Relaxed point defects in Ba4SrAu2O8 (I4/mmm)

Each is one defect in a periodic cell, named by the atoms that it adds and removes. Nearby atoms may have rearranged, and its site needn't be the most stable one. Unless it was free, the lattice is the bulk crystal's, which may come from another functional.

Sr in place of one O atom (Au8Ba16O31Sr5, charge +3, atomic moments summing to 0.8 μB), loosely relaxed in r2SCAN:
60
Lattice="0 8.5546 -6.9871 8.5546 0 -6.9871 -8.5546 0 -6.9871" pbc="T T T"
Sr 0.005 8.448 -18.29
Ba -2.142 6.456 -17.449
Ba 2.139 6.446 -17.299
O 1.978 4.302 -15.81
O 4.327 6.595 -15.818
Au -0.036 4.338 -15.714
O -0.027 6.393 -15.742
O -0.011 2.309 -15.495
Sr 0.006 8.521 -14.39
Ba 2.428 6.199 -13.899
Ba -6.274 6.271 -13.94
Ba -2.36 6.276 -13.941
O 0.01 6.555 -12.49
O 2.079 0.137 -12.317
O -2.079 0.161 -12.298
Au -0.029 4.329 -12.157
O -4.271 2.133 -12.129
O 4.269 2.059 -12.091
O -6.488 4.298 -12.119
O -2.068 4.3 -12.116
O 1.983 4.274 -12.064
O 6.562 4.304 -12.103
O -4.328 6.551 -12.141
O 4.334 6.638 -12.125
Sr -4.267 4.323 -11.106
Ba 1.957 6.664 -10.573
Ba -1.958 6.656 -10.499
Ba 2.134 2.121 -10.423
Ba -2.151 2.134 -10.302
Sr 4.247 4.313 -9.888
Au -4.268 0.002 -8.757
Au 4.264 0.05 -8.752
O -4.279 2.022 -8.841
O 4.261 2.101 -8.822
O -1.993 4.334 -8.841
Au 0.024 4.288 -8.781
O 2.068 4.316 -8.812
O 6.47 4.312 -8.824
O 4.239 6.519 -8.825
O -6.297 0.027 -8.652
O -2.212 0 -8.7
O 2.208 0.022 -8.694
O 6.295 0.056 -8.652
O 0.013 2.226 -8.744
O 0.014 6.32 -8.673
Ba -6.106 2.437 -7.013
Ba 6.169 2.386 -7.01
Ba -2.327 6.215 -6.979
Ba 2.287 2.345 -6.944
Ba -2.347 2.405 -6.927
O -2.372 0.032 -5.376
O 2.371 0.057 -5.374
O 0.005 2.302 -5.378
Au -4.371 0.049 -5.252
Au 4.37 0.098 -5.252
Au 0.022 4.315 -5.218
O 0.015 6.364 -5.244
Ba -1.945 1.983 -3.57
Ba 1.937 1.989 -3.49
Sr -0.001 0.004 -0.85

Sr in place of one O atom (Au8Ba16O31Sr5, charge -1, atomic moments summing to 0.9 μB), loosely relaxed in r2SCAN:
60
Lattice="0 8.5546 -6.9871 8.5546 0 -6.9871 -8.5546 0 -6.9871" pbc="T T T"
Ba 2.038 6.549 -17.385
Ba -1.922 6.552 -17.293
Au 0.023 4.143 -15.905
O 0.052 7.003 -15.852
Ba 2.147 6.231 -14.057
Ba -2.245 6.116 -13.977
Ba -6.132 6.238 -13.997
Ba 6.179 6.286 -14.027
Ba -2.369 2.383 -13.919
Ba 2.379 2.408 -13.903
O -0.005 1.529 -13.561
O -0.011 6.774 -12.599
O -6.523 4.318 -12.17
O 6.512 4.422 -12.162
O -4.198 6.241 -12.18
O 4.19 6.569 -12.229
O -4.318 2.087 -12.045
O 4.315 2.429 -12.015
Au -0.001 4.145 -11.97
O -2.052 4.182 -11.975
O 2.049 4.291 -12.017
Sr 0.016 0.122 -11.791
Sr 4.244 4.544 -10.838
Sr -4.205 4.372 -10.677
Ba 1.798 6.649 -10.694
Ba -1.892 6.683 -10.712
Ba 2.195 2.055 -10.366
Ba -2.098 2.013 -10.3
O -4.314 2.045 -8.857
O -6.491 4.199 -8.937
O 6.542 4.211 -8.912
O -4.221 6.525 -8.94
O 4.271 6.53 -8.932
O -6.337 0.036 -8.826
Au -4.312 0.009 -8.797
Au 4.344 0.008 -8.801
O 4.313 2.034 -8.813
Au -0.012 4.242 -8.784
O -2.062 4.294 -8.847
O 2.026 4.295 -8.84
O 0.013 2.207 -8.684
O -0.025 6.244 -8.749
O -2.329 0.023 -8.582
O 2.365 0.019 -8.646
Sr 0.03 8.473 -8.151
Sr -0.142 0.113 -7.113
Ba 2.345 2.368 -6.993
Ba -2.445 2.45 -6.94
O -2.203 0.119 -5.482
O 2.24 0.091 -5.416
O -0.033 2.363 -5.364
O 0.021 6.421 -5.423
O -6.271 0.026 -5.258
Au -4.232 0.026 -5.331
Au -0.003 4.378 -5.291
Au 4.232 0.044 -5.228
O 6.249 0.024 -5.187
Ba 1.986 2.035 -3.583
Ba -2.069 2.055 -3.593
O -2.172 0.058 -1.821

Sr in place of one Au atom (Au7Ba16O32Sr5, charge -1), relaxed in r2SCAN:
60
Lattice="0 8.5546 -6.9871 8.5546 0 -6.9871 -8.5546 0 -6.9871" pbc="T T T"
Ba -1.914 6.619 -17.418
Ba 1.91 6.622 -17.419
O -2.021 4.281 -15.807
O 2.027 4.277 -15.805
Au -4.28 8.552 -15.722
Au 0.003 4.278 -15.648
O -6.314 8.553 -15.588
O -2.247 8.553 -15.588
O 6.308 8.551 -15.589
O 0.005 2.248 -15.53
O -0.001 6.307 -15.527
Ba -2.425 6.214 -13.968
Ba 2.428 6.215 -13.969
Sr 0 0.022 -13.689
Sr -0.003 8.537 -13.685
O -6.303 8.512 -12.361
O 6.303 8.512 -12.358
O 0.001 1.913 -12.312
O 0 6.645 -12.309
Sr -0.001 4.279 -12.219
O -6.52 4.276 -12.107
O -2.367 4.278 -12.147
O 2.369 4.277 -12.148
O 6.518 4.278 -12.111
O -4.322 6.53 -12.098
O 4.323 6.53 -12.098
Sr -4.256 4.279 -10.772
Sr 4.259 4.278 -10.769
Ba -1.939 1.848 -10.487
Ba 1.937 1.849 -10.489
Ba -1.939 6.706 -10.488
Ba 1.939 6.708 -10.488
O -4.283 2.031 -8.868
O 4.275 2.034 -8.869
O -2.033 4.283 -8.93
O 2.028 4.277 -8.933
O -4.28 6.522 -8.87
O 4.28 6.519 -8.868
Au -0.002 4.28 -8.816
Au 4.275 0.001 -8.735
O 0.002 2.257 -8.655
O -0.002 6.304 -8.654
O 2.242 0.005 -8.603
Ba -6.128 2.342 -6.982
Ba 6.127 2.343 -6.983
Ba -2.343 2.365 -7.04
Ba 2.34 2.366 -7.04
Ba -2.342 6.194 -7.039
Ba 2.342 6.188 -7.039
O -2.25 0.048 -5.371
O 2.25 0.048 -5.374
O -0.001 2.241 -5.36
O -0.003 6.313 -5.362
Au -4.277 0.002 -5.242
Au 4.277 0.002 -5.242
Au -0.001 4.277 -5.244
O -4.231 2.028 -5.112
O 4.232 2.027 -5.112
Ba -1.913 1.937 -3.443
Ba 1.915 1.937 -3.444

Au in place of one O atom (Au9Ba16O31Sr4, charge +1), loosely relaxed in r2SCAN:
60
Lattice="0 8.5546 -6.9871 8.5546 0 -6.9871 -8.5546 0 -6.9871" pbc="T T T"
Ba -1.825 6.787 -17.482
Ba 1.805 6.796 -17.476
Au -0.002 4.284 -15.748
Au -4.29 8.5 -15.705
Au 4.262 8.511 -15.744
O 6.303 8.525 -15.679
O -0.015 2.238 -15.587
O 0 6.317 -15.567
O -6.329 8.505 -15.649
O -2.259 8.542 -15.529
O 2.236 8.536 -15.525
Ba -2.39 6.146 -14.013
Ba -6.222 6.213 -13.952
Ba 2.412 6.153 -13.995
Sr -0.044 8.481 -13.956
O 0.064 6.345 -12.421
O -2.193 8.536 -12.388
Au -0.258 1.611 -12.27
O 2.327 8.526 -12.332
Au 0.048 4.236 -12.215
O -4.306 2.086 -12.064
O 4.337 2.051 -12.063
O 2.098 4.23 -12.082
O -6.511 4.299 -12.064
O -2.002 4.25 -12.117
O 6.519 4.302 -12.081
O -4.296 6.515 -12.098
O 4.39 6.558 -12.092
Sr 4.46 4.406 -10.644
Sr -4.483 4.488 -10.605
Ba -1.905 6.572 -10.566
Ba 1.967 6.564 -10.529
Ba 2.083 2.005 -10.341
Ba -2.221 2.089 -10.228
O 6.511 4.307 -8.95
O 4.244 1.992 -8.862
O -6.517 4.279 -8.898
O -4.291 6.484 -8.935
O 4.296 6.473 -8.912
O -4.333 1.982 -8.759
O -2.048 4.315 -8.815
O 2.028 4.277 -8.808
Au -0.005 4.265 -8.737
O 0.007 6.305 -8.701
O -0.02 2.237 -8.589
Sr -0.02 8.495 -7.752
Ba 5.987 2.464 -7.083
Ba -6.117 2.348 -6.965
Ba -2.323 6.215 -6.992
Ba -2.326 2.383 -6.913
Ba 2.295 2.36 -6.94
O 6.457 0.123 -5.403
O 0.016 2.213 -5.35
O -0.003 6.284 -5.402
O -6.268 0.076 -5.336
Au -4.239 0.011 -5.233
Au 4.347 0.052 -5.23
Au 0.006 4.272 -5.215
Ba -1.911 1.897 -3.522
Ba 1.94 1.917 -3.49

Au in place of one O atom (Au9Ba16O31Sr4, charge -1), loosely relaxed in r2SCAN:
60
Lattice="0 8.5546 -6.9871 8.5546 0 -6.9871 -8.5546 0 -6.9871" pbc="T T T"
Ba -1.856 6.79 -17.507
Ba 1.84 6.809 -17.515
Au 0.008 4.246 -15.771
O 0.003 6.254 -15.705
O -6.324 8.497 -15.691
Au -4.286 8.509 -15.729
Au 4.281 8.505 -15.719
O 6.319 8.498 -15.697
O 0.004 2.212 -15.563
O -2.279 8.545 -15.539
O 2.273 8.544 -15.52
Ba -2.231 6.172 -14.014
Ba 2.221 6.168 -14.015
Ba -6.156 6.254 -13.981
Ba 6.168 6.26 -13.995
Ba 2.406 2.344 -13.899
Ba -2.403 2.355 -13.898
O -0.009 6.666 -12.498
Au 0.009 0.937 -12.164
O 4.215 6.524 -12.15
O -6.506 4.362 -12.067
O 6.5 4.36 -12.099
O -4.214 6.529 -12.129
O -4.356 2.074 -12.035
O 4.357 2.098 -12.034
Au 0.008 4.087 -12.033
O -2.074 4.196 -12.016
O 2.098 4.192 -12
Sr 4.358 4.464 -10.729
Sr -4.378 4.479 -10.574
Ba -1.852 6.582 -10.64
Ba 1.851 6.582 -10.622
Ba -2.119 2.019 -10.312
Ba 2.113 2.027 -10.285
O -6.502 4.262 -8.882
O 6.527 4.27 -8.881
O -4.322 6.478 -8.934
O 4.316 6.484 -8.944
O -4.318 1.999 -8.757
O -2.058 4.307 -8.812
O 2.027 4.307 -8.793
O 4.306 1.987 -8.741
Au -0.013 4.274 -8.724
O -0.007 6.297 -8.72
O -0.006 2.261 -8.54
Sr -0.002 8.474 -7.872
Ba -2.346 2.402 -6.944
Ba 2.35 2.422 -6.929
Sr 0.013 0.148 -6.619
O 6.13 0.054 -5.353
O -0.001 6.339 -5.449
O -6.143 0.071 -5.344
O -2.108 0.086 -5.328
O 2.113 0.082 -5.331
O -0.007 2.289 -5.281
Au -4.151 0.037 -5.207
Au 4.146 0.028 -5.216
Au -0.002 4.336 -5.222
Ba -1.964 1.981 -3.454
Ba 1.956 1.976 -3.459

Au in place of one O atom (Au9Ba16O31Sr4, charge -3), relaxed in r2SCAN:
60
Lattice="0 8.5546 -6.9871 8.5546 0 -6.9871 -8.5546 0 -6.9871" pbc="T T T"
Ba -1.75 6.795 -17.576
Ba 2.057 6.774 -17.433
O -1.97 4.365 -15.922
Au 0.026 4.243 -15.79
O 0.088 6.255 -15.724
O -6.333 8.5 -15.688
Au -4.286 8.532 -15.744
O -0.052 2.203 -15.606
O 6.281 8.549 -15.633
O -2.275 8.553 -15.582
Ba 6.058 6.219 -14.067
Ba 2.302 6.108 -14.034
Ba -2.188 6.184 -14.011
Ba -6.176 6.254 -13.951
O -0.045 6.682 -12.47
Au 0.081 0.915 -12.153
O -4.194 6.536 -12.217
Au 0.019 4.06 -12.066
O -2.041 4.161 -12.064
O -6.505 4.309 -12.053
O 6.516 4.391 -12.119
O 4.218 6.539 -12.123
O -4.364 2.062 -12.036
O 2.089 4.173 -12.021
Ba 1.792 6.553 -10.658
Ba -2.013 6.555 -10.617
Ba -2.052 1.976 -10.383
Sr 4.41 4.583 -10.395
Ba 2.23 2.045 -10.266
Sr -4.38 4.167 -10.288
O -2.085 4.228 -8.855
O -4.358 5.972 -8.911
O 4.32 6.526 -8.883
O -4.312 2.019 -8.807
O 4.288 2.838 -8.835
O -6.514 4.143 -8.845
Au -0.058 4.289 -8.756
O 1.943 4.392 -8.814
O -0.098 6.315 -8.751
O 0.016 2.279 -8.578
Au 4.221 0.012 -8.481
O 2.165 0.034 -8.393
Sr -0.055 8.47 -7.867
Ba 6.076 2.392 -7.007
Ba 2.422 2.488 -6.998
Ba -6.148 2.32 -6.921
Ba -2.31 2.392 -6.949
Sr 0.111 0.132 -6.688
O -2.102 0.083 -5.358
O 6.139 0.061 -5.374
O 0.087 6.334 -5.413
O -6.136 0.034 -5.335
Au -4.141 0.024 -5.275
O 2.12 0.059 -5.313
O -0.06 2.278 -5.296
Au 4.154 0.025 -5.215
Au 0.01 4.329 -5.226
O -4.201 2.065 -5.125
Ba 1.863 1.924 -3.525
Ba -2.079 1.983 -3.45

Au in place of one O atom (Au9Ba16O31Sr4, charge -2, atomic moments summing to 0.9 μB), loosely relaxed in r2SCAN:
60
Lattice="0 8.5546 -6.9871 8.5546 0 -6.9871 -8.5546 0 -6.9871" pbc="T T T"
Ba -1.827 6.772 -17.527
Ba 1.933 6.79 -17.467
Au 0.019 4.259 -15.779
O 0.036 6.267 -15.695
O -6.308 8.508 -15.707
Au -4.274 8.53 -15.739
O 6.323 8.541 -15.678
O -0.008 2.227 -15.616
Ba -2.209 6.179 -13.982
Ba 2.265 6.153 -13.999
Ba 6.136 6.27 -13.992
Ba 2.404 2.331 -13.905
Ba -6.182 6.267 -13.936
O -0.022 6.679 -12.483
Au 0.023 0.862 -12.202
O -4.206 6.519 -12.152
O -4.358 2.056 -12.062
O 4.352 2.061 -12.097
O -6.506 4.329 -12.064
O 6.508 4.365 -12.092
O 4.218 6.519 -12.106
Au 0.002 4.07 -12.049
O -2.062 4.174 -12.042
O 2.071 4.172 -12.016
Ba -1.923 6.585 -10.626
Ba 1.837 6.558 -10.648
Ba -2.076 1.995 -10.37
Ba 2.121 2.014 -10.318
Sr -4.363 4.344 -10.307
Sr 4.378 4.456 -10.332
O 4.299 2.422 -8.857
O -6.499 4.226 -8.863
O 6.55 4.316 -8.898
O -4.338 6.28 -8.915
O 4.323 6.506 -8.878
O -4.308 2.028 -8.812
O -2.079 4.289 -8.837
O 1.996 4.354 -8.811
Au 4.244 0.004 -8.655
Au -0.034 4.292 -8.746
O -0.039 6.309 -8.731
O -2.265 0.004 -8.574
O -0.006 2.282 -8.578
O 2.178 0.028 -8.468
Sr -0.005 8.495 -7.94
Ba 2.381 2.446 -6.98
Ba 6.122 2.351 -6.964
Ba -2.329 2.406 -6.95
Sr 0.063 0.131 -6.699
O -2.106 0.073 -5.363
O 0.03 6.328 -5.405
O -6.139 0.043 -5.337
O 6.127 0.044 -5.348
O 2.114 0.064 -5.33
O -0.023 2.274 -5.32
Au -4.146 0.016 -5.24
Au 4.145 0.014 -5.211
Au 0.003 4.323 -5.217
Ba -2.002 1.967 -3.492
Ba 1.927 1.96 -3.525

Au in place of one Ba atom (Au9Ba15O32Sr4, charge +1), loosely relaxed in r2SCAN:
60
Lattice="0 8.5546 -6.9871 8.5546 0 -6.9871 -8.5546 0 -6.9871" pbc="T T T"
Ba -1.882 6.674 -17.473
Ba 1.899 6.631 -17.424
O -0.127 2.191 -15.597
Au -0.025 4.195 -15.573
O -6.365 8.428 -15.597
Au -4.361 8.533 -15.574
O 2.03 4.022 -15.469
O 0.037 6.251 -15.528
Sr 0.415 0.417 -13.974
Au 2.898 2.904 -13.977
Ba -2.338 6.22 -13.975
Ba 2.456 6.26 -13.976
Sr -0.007 8.549 -14.017
O 2.031 4.023 -12.487
O -0.128 2.191 -12.355
Au -0.025 4.195 -12.382
O 0.036 6.248 -12.427
O -6.37 8.43 -12.353
Au -4.366 8.535 -12.383
O -2.032 4.28 -12.119
O 6.547 4.28 -12.058
O -4.278 6.527 -12.119
O 4.287 6.545 -12.065
O -4.306 2.075 -11.984
O -6.479 4.247 -11.985
Sr -4.212 4.345 -10.899
Ba 1.897 1.9 -10.612
Ba 1.901 6.634 -10.536
Ba -1.88 6.677 -10.486
Ba -1.923 1.901 -10.434
Sr 4.343 4.341 -10.064
O 4.245 2.074 -8.982
O 2.076 4.249 -8.98
O -2.009 4.283 -8.909
O -4.275 6.546 -8.909
O 4.278 6.527 -8.851
Au 4.237 0.018 -8.807
Au 0.019 4.24 -8.807
O 6.523 4.28 -8.848
O 6.257 0.016 -8.669
O 0.018 6.26 -8.674
O 2.192 0.024 -8.624
O 0.026 2.196 -8.62
O -2.304 0.038 -8.541
O -4.535 2.035 -8.48
Ba 6.129 2.237 -6.99
Ba 2.339 2.339 -6.987
Ba -2.298 2.459 -6.989
Ba 2.236 6.129 -6.991
Ba -2.253 6.3 -6.992
O -4.537 2.035 -5.501
O -2.313 0.042 -5.442
O 2.202 0.027 -5.36
O 0.025 2.197 -5.358
O 6.266 0.019 -5.311
O 0.015 6.26 -5.311
Au 4.244 0.019 -5.175
Au 0.019 4.24 -5.173
Ba -1.921 1.897 -3.545
Ba 1.897 1.896 -3.369

Au in place of one Ba atom (Au9Ba15O32Sr4, charge -1), loosely relaxed in r2SCAN:
60
Lattice="0 8.5546 -6.9871 8.5546 0 -6.9871 -8.5546 0 -6.9871" pbc="T T T"
Ba -2.005 6.683 -17.487
Ba 1.818 6.734 -17.493
Au -0.051 4.347 -15.765
Au 4.28 8.545 -15.742
O -0.034 2.335 -15.569
O -0.077 6.397 -15.628
Au -4.386 8.516 -15.615
O 6.312 8.525 -15.616
O 2.24 8.552 -15.614
Ba 2.421 6.113 -14.113
Ba -2.372 6.183 -13.978
Sr -0.031 8.527 -13.992
O 2.004 4.008 -12.461
O 0.032 6.205 -12.486
O -6.222 8.524 -12.387
Au -0.041 4.169 -12.339
O -2.161 8.479 -12.329
O -0.141 2.16 -12.239
O -4.307 6.453 -12.205
O 4.24 6.578 -12.198
Au -4.209 8.507 -12.191
O -2.068 4.26 -12.067
O -4.358 2.099 -11.982
O 6.524 4.312 -11.997
O 4.431 1.941 -11.798
Sr -4.425 4.398 -10.908
Ba 1.963 1.909 -10.613
Ba 1.957 6.549 -10.626
Ba -1.872 6.553 -10.47
Ba -2.007 1.956 -10.345
Sr 4.395 4.128 -10.058
O -6.616 4.433 -9.167
O 2.098 4.197 -8.983
O -4.244 6.526 -8.974
O 4.259 6.49 -8.902
O 4.284 2.039 -8.759
O -1.978 4.239 -8.773
Au 0.041 4.172 -8.772
O 6.45 4.249 -8.766
O 0.054 6.187 -8.737
O 2.16 8.415 -8.731
O 0.016 2.126 -8.592
O -2.349 0.034 -8.48
O -4.549 2.007 -8.508
Ba 2.221 6.181 -7.061
Sr -7.933 0.622 -6.991
Ba 2.303 2.304 -6.988
Au -5.677 2.88 -6.991
Ba -2.216 6.339 -6.992
Ba 6.179 2.223 -6.92
Ba -2.446 2.424 -6.854
O 2.128 0.018 -5.391
O -0.003 2.244 -5.357
O -0.031 6.315 -5.351
Au 4.173 0.043 -5.209
O 6.188 0.055 -5.243
Au -0.011 4.283 -5.226
O 2.037 4.287 -5.22
Ba -1.82 1.818 -3.479
Ba 1.907 1.964 -3.369

Au in place of one Ba atom (Au9Ba15O32Sr4, charge -2, atomic moments summing to 0.9 μB), loosely relaxed in r2SCAN:
60
Lattice="0 8.5546 -6.9871 8.5546 0 -6.9871 -8.5546 0 -6.9871" pbc="T T T"
Ba -2.043 6.683 -17.458
Ba 1.797 6.717 -17.534
Au -0.054 4.338 -15.773
Au 4.273 8.529 -15.75
O -0.016 2.321 -15.575
O -0.104 6.384 -15.629
Au -4.333 8.54 -15.6
O 2.231 8.543 -15.63
O 6.306 8.513 -15.627
Ba 2.363 6.192 -14.082
Sr -0.125 8.551 -14.052
Au 2.931 3.084 -14.023
Ba -2.43 6.128 -14.001
O 0.048 6.208 -12.461
O 2.057 4.043 -12.386
O -6.221 8.513 -12.387
O -0.112 2.16 -12.255
Au -0.002 4.172 -12.326
O -2.162 8.469 -12.343
O 4.243 6.57 -12.204
Au -4.208 8.488 -12.19
O -2.021 4.252 -12.08
O -4.296 6.433 -12.147
O -4.345 2.094 -11.985
O 6.485 4.295 -12.006
O 4.425 1.927 -11.809
Ba 1.955 1.895 -10.614
Ba 1.996 6.565 -10.566
Sr -4.423 4.393 -10.498
Ba -1.852 6.553 -10.51
Ba -2.012 1.941 -10.361
Sr 4.405 4.087 -10.192
O -6.633 4.477 -9.17
O 2.053 4.156 -8.979
O 4.253 6.172 -8.944
O -4.253 6.5 -8.949
O 4.276 2.011 -8.764
Au 0.016 4.17 -8.79
O 6.469 4.192 -8.785
O -2.016 4.259 -8.819
O -4.535 2.445 -8.658
O 0.055 6.188 -8.728
O 2.181 8.438 -8.702
O -0.004 2.127 -8.604
O -2.269 0.029 -8.464
Ba 2.292 6.142 -7.076
Sr -7.902 0.616 -6.998
Ba 2.301 2.308 -6.965
Ba -2.225 6.326 -6.995
Ba 6.172 2.238 -6.92
Ba -2.505 2.42 -6.893
O 2.147 0.02 -5.377
O -0.016 2.234 -5.368
O 6.209 0.045 -5.257
O -0.062 6.307 -5.349
Au 4.189 0.043 -5.207
Au -0.035 4.273 -5.226
O 2.006 4.285 -5.197
Ba -1.814 1.809 -3.486
Ba 1.927 1.939 -3.36

Au in place of one Sr atom (Au9Ba16O32Sr3, charge +1), loosely relaxed in r2SCAN:
60
Lattice="0 8.5546 -6.9871 8.5546 0 -6.9871 -8.5546 0 -6.9871" pbc="T T T"
Ba -1.92 6.633 -17.481
Ba 1.922 6.635 -17.473
Au 0.008 4.214 -15.793
Au 4.341 8.551 -15.793
O -0.032 2.063 -15.624
O 0.005 6.188 -15.593
O -6.492 8.54 -15.612
O 2.367 8.554 -15.594
Ba -2.42 6.136 -14.011
Ba 2.44 6.118 -14.014
Ba -2.199 2.202 -13.896
Ba 2.188 2.192 -13.898
Ba -6.355 6.354 -13.894
Ba 6.369 6.363 -13.899
O -0.001 6.371 -12.396
O -0.007 2.335 -12.248
Au -0.006 4.329 -12.203
O -6.227 8.55 -12.246
Au -4.232 8.551 -12.205
O -4.287 2.049 -12.098
O 4.269 2.033 -12.113
O -6.507 4.265 -12.097
O -2.049 4.29 -12.099
O 2.03 4.273 -12.108
O 6.522 4.28 -12.112
O -4.266 6.509 -12.099
O 4.288 6.525 -12.113
Ba -1.97 6.588 -10.599
Ba 1.982 6.577 -10.612
Ba -1.92 1.92 -10.486
Ba 1.92 1.922 -10.493
Sr -4.277 4.276 -10.36
Sr 4.277 4.277 -10.205
O -4.352 2.035 -8.894
O 4.336 2.037 -8.886
O -6.515 4.202 -8.892
O 6.522 4.221 -8.887
O 2.035 4.337 -8.884
O -2.038 4.353 -8.895
O -4.203 6.52 -8.893
O 4.217 6.517 -8.885
Au -4.34 0.003 -8.807
Au -0.006 4.341 -8.806
O -2.365 -0.001 -8.61
O 6.493 0.013 -8.627
O -0.002 2.367 -8.608
O 0.036 6.492 -8.637
Ba -2.438 2.436 -7.03
Ba 2.42 2.421 -7.023
Sr 0.001 0 -6.551
O -2.19 0.001 -5.413
O 2.19 0.002 -5.411
O 0 2.186 -5.412
O 6.227 0.008 -5.263
O 0.006 6.22 -5.256
Au 4.232 0.007 -5.218
Au 0.005 4.227 -5.216
Ba -1.982 1.979 -3.625
Ba 1.969 1.967 -3.611
Au 0 0 -1.739

Au in place of one Sr atom (Au9Ba16O32Sr3, charge -1), loosely relaxed in r2SCAN:
60
Lattice="0 8.5546 -6.9871 8.5546 0 -6.9871 -8.5546 0 -6.9871" pbc="T T T"
Ba -1.995 6.629 -17.471
Ba 1.99 6.624 -17.395
Au -0.021 4.327 -15.774
O -6.237 8.537 -15.754
Au -4.236 8.528 -15.762
O -0.015 2.331 -15.713
O -0.007 6.374 -15.613
O -2.197 8.541 -15.586
Ba 2.406 6.101 -13.977
Ba -2.343 6.163 -13.98
Au 0.002 0.003 -12.387
O -0.026 6.173 -12.398
O -2.056 8.531 -12.426
O 0 2.098 -12.303
O -6.112 8.541 -12.257
O -2.071 4.191 -12.151
Au -0.027 4.192 -12.244
O -6.483 4.37 -12.155
Au -4.117 8.531 -12.237
O 1.989 4.186 -12.147
O 6.567 4.374 -12.144
O -4.212 6.476 -12.137
O 4.224 6.556 -12.125
Sr -4.279 4.28 -11.001
Ba 1.894 6.631 -10.578
Ba 1.996 1.933 -10.486
Ba -1.903 6.626 -10.493
Ba -1.989 1.937 -10.406
Sr 4.28 4.279 -10.035
O -4.285 1.996 -8.863
O 4.28 2.082 -8.86
O -6.552 4.266 -8.881
O -2 4.293 -8.879
O 2.076 4.284 -8.88
O 6.482 4.276 -8.878
O 4.275 6.477 -8.86
O -4.27 6.562 -8.865
Au 4.237 0.029 -8.777
O 6.238 0.019 -8.766
Au 0.024 4.23 -8.786
O 0.018 6.226 -8.72
O 2.198 0.017 -8.602
O 0.011 2.181 -8.629
Sr 0.001 0.002 -7.294
Ba -6.342 2.145 -7.051
Ba 6.374 2.123 -7.058
Ba 2.181 6.438 -7.057
Ba 2.345 2.396 -6.993
Ba -2.404 2.459 -6.99
Ba -2.211 6.415 -7.049
O 2.059 0.028 -5.442
O 0.026 2.39 -5.413
Au 4.12 0.029 -5.251
O 6.115 0.021 -5.27
Au 0.028 4.37 -5.255
O -0.001 6.464 -5.313
O 4.214 2.083 -5.15
O -4.219 2.003 -5.135
Ba -1.892 1.926 -3.59
Ba 1.906 1.931 -3.509

Au in place of one Sr atom (Au9Ba16O32Sr3, charge -2, atomic moments summing to 0.9 μB), relaxed in r2SCAN:
60
Lattice="0 8.5546 -6.9871 8.5546 0 -6.9871 -8.5546 0 -6.9871" pbc="T T T"
Ba -1.969 6.628 -17.473
Ba 1.967 6.622 -17.401
Au -0.022 4.318 -15.774
O -6.241 8.541 -15.754
Au -4.237 8.53 -15.766
O -0.012 2.318 -15.722
O -0.009 6.359 -15.613
O -2.201 8.542 -15.586
Ba 2.412 6.103 -13.978
Ba -2.349 6.163 -13.989
Au 0.001 0.001 -12.43
O -0.007 6.321 -12.436
O -2.069 8.549 -12.432
O -0.005 2.128 -12.304
O -6.127 8.539 -12.256
O -6.463 4.344 -12.151
Au -0.016 4.255 -12.24
Au -4.132 8.533 -12.233
O -4.322 2.086 -12.139
O -2.092 4.214 -12.149
O 2.035 4.208 -12.129
O 6.522 4.35 -12.132
O -4.23 6.473 -12.14
O 4.241 6.545 -12.121
Sr -4.277 4.28 -10.978
Ba 1.894 6.634 -10.584
Ba 1.969 1.931 -10.487
Ba -1.894 6.633 -10.515
Ba -1.965 1.938 -10.413
Sr 4.278 4.28 -10.111
O -4.289 2 -8.868
O 4.28 2.084 -8.869
O -6.551 4.258 -8.878
O -2.002 4.304 -8.878
O 2.077 4.289 -8.881
O 6.479 4.272 -8.882
O 4.275 6.476 -8.87
O -4.266 6.561 -8.867
Au 4.238 0.03 -8.779
O 6.243 0.017 -8.766
Au 0.023 4.242 -8.786
O 0.015 6.243 -8.729
O 2.202 0.016 -8.6
O 0.012 2.199 -8.628
Sr 0.001 0.002 -7.067
Ba 6.384 2.132 -7.047
Ba -6.355 2.152 -7.04
Ba 2.351 2.396 -7.002
Ba -2.41 2.456 -6.993
Ba -2.199 6.408 -7.039
Ba 2.172 6.428 -7.047
O 2.072 0.011 -5.446
O 0.007 2.24 -5.45
O 6.131 0.022 -5.269
Au 0.018 4.304 -5.254
O 0.005 6.427 -5.313
Au 4.135 0.026 -5.246
O -4.236 2.013 -5.134
Ba -1.893 1.925 -3.595
Ba 1.897 1.925 -3.529
